Computed properties of Ca2NiPdO6 (R-3)

Ca2NiPdO6 was modelled from MgNiO3 (R-3; itself a constructed crystal) by replacing 50% of the Ni by Pd in an ordered pattern, then replacing Mg by Ca, then rearranging the Pd and Ni atoms into a pattern of space group R-3.

HSE06: hybrid DFT (VASP), gave the structure
r2SCAN: meta-GGA DFT (VASP), relaxed for itself
PBEsol+U: local-orbital DFT (SIESTA; U = 4.5 eV on Ni 3d), at the HSE06 geometry

Computing times, on virtual CPUs of a shared AMD EPYC server
Method | k-points | One run
HSE06 (VASP) | 3×3×3 | not given
r2SCAN (VASP) | 5×5×5 | not given
PBEsol+U (SIESTA) | 5×5×5 | 1.8 min on 4 CPUs
r2SCAN-L (VASP) | 5×5×5 | not given
CAM-B3LYP (VASP) | 3×3×3 | not given
One run is the wall time to compute the 20-atom cell from scratch, at fixed geometry with those k-points, plus any analysis of its bands, orbitals and charges, which differs between methods. Semilocal runs correct the energies, forces and stresses of HSE06 (VASP) for a coarse k-mesh, and a single run's time leaves them out.

The properties listed below are for a state with no moment on Ni. The HSE06 k-mesh is coarse, which can put its gap about 0.05 eV off.

The crystal is trigonal, R-3 (No. 148, hexagonal axes), with a = 5.225 Å, c = 29.987 Å. Its sites are O 18f (0.0292, 0.3026, 0.1182), 18f (0.2819, 0.3314, 0.0478); Ca 6c (0, 0, 0.3170), 6c (0, 0, 0.1821); Pd 6c (0, 0, 0.4187); Ni 6c (0, 0, 0.0815).

Method | Band gap (eV) | Formation energy (eV/atom) | Volume per atom (Å³) | Harmonic-mean electron mass (m_e)
HSE06 | 2.70 | −1.538 | 11.82 | n/a
r2SCAN | 1.26 | −1.737 | 11.93 | 5.043
PBEsol+U | 1.12 | n/a | n/a | 3.979

In HSE06 the gap is nearly direct in this ordered cell; the valence edge is mainly O p and Pd d. CAM-B3LYP typically makes a semiconductor's gap 2.5 eV too wide. The hybrid CAM-B3LYP in the program VASP disagrees on the band gap, giving 5.85 eV. mBJ in the program VASP has no result, as it failed a test of convergence.

At 0 K, the machine-learned potential PET-MAD-S 1.6 finds a vibration that is very soft or unstable.